CaInNH2 (P-6m2)

CaInNH2 was built from CaScNH2 (P-6m2; itself a randomly generated crystal) by replacing Sc by In.

We optimised the atoms and lattice with plane-wave PBE+D3(BJ) in VASP, keeping the symmetry.

Computing times, on virtual CPUs of a shared server
Method | k-points | One run
PBE+D3(BJ) (VASP) | 13×13×5 | 2.3 min on 1 CPU
One run is the wall time to compute the 5-atom cell from scratch, at fixed geometry with those k-points, plus any analysis of its bands, orbitals and charges, which differs between methods.

A machine-learned potential finds that this structure, once disturbed, distorts and gains at least 143 meV per atom.

{"space_group": "P-6m2 (No. 187)", "abc_angstrom": [3.534, 3.534, 8.961], "angles": [90, 90, 120], "sites": [["H", "2g", 0, 0, 0.3734], ["N", "1a", 0, 0, 0], ["Ca", "1f", 0.6667, 0.3333, 0.5], ["In", "1c", 0.3333, 0.6667, 0]]}

Ca has 6 H at 2.33 Å; In has 3 N at 2.04 Å.

Band gap (eV): PBE+D3(BJ) gives 0.55
Formation energy (eV/atom): PBE+D3(BJ) gives 0.097
Volume per atom (Å³): PBE+D3(BJ) gives 19.38
Harmonic-mean electron mass (m_e): PBE+D3(BJ) gives 0.109
Harmonic-mean hole mass (m_e): PBE+D3(BJ) gives 1.78

In PBE+D3(BJ) the gap is indirect; the valence edge is mainly N p; the conduction edge is mainly In s and N s.

In PBE+D3(BJ) it is unstable against its elements.